Relaxed structures from a DFT study of gaseous GeFCl2; name: dichlorofluorogermyl radical

They can include metastable forms and fragments. An ion may have rearranged or come apart. Learned potentials proposed many of the starting structures.

The neutral form of GeFCl2 (2 Cl, 1 F and 1 Ge atoms, doublet), relaxed in ωB97X-D3(BJ):
4
pbc="F F F"
Ge -0.18 -0.518 0.014
F -1.262 0.326 1.072
Cl -0.342 0.429 -1.894
Cl 1.784 -0.237 0.808

The cation of GeFCl2 (2 Cl, 1 F and 1 Ge atoms, charge +1, singlet), relaxed in ωB97X-D3(BJ):
4
pbc="F F F"
Ge -0.032 0.008 0.027
F -1.307 0.28 1.071
Cl -0.408 0.206 -1.954
Cl 1.747 -0.494 0.856

The anion of GeFCl2 (2 Cl, 1 F and 1 Ge atoms, charge -1, singlet), relaxed in ωB97X-D3(BJ):
4
pbc="F F F"
Ge -0.506 -0.229 0.61
F 0.633 -1.521 0.073
Cl 1.098 1.414 0.825
Cl -1.224 0.335 -1.508
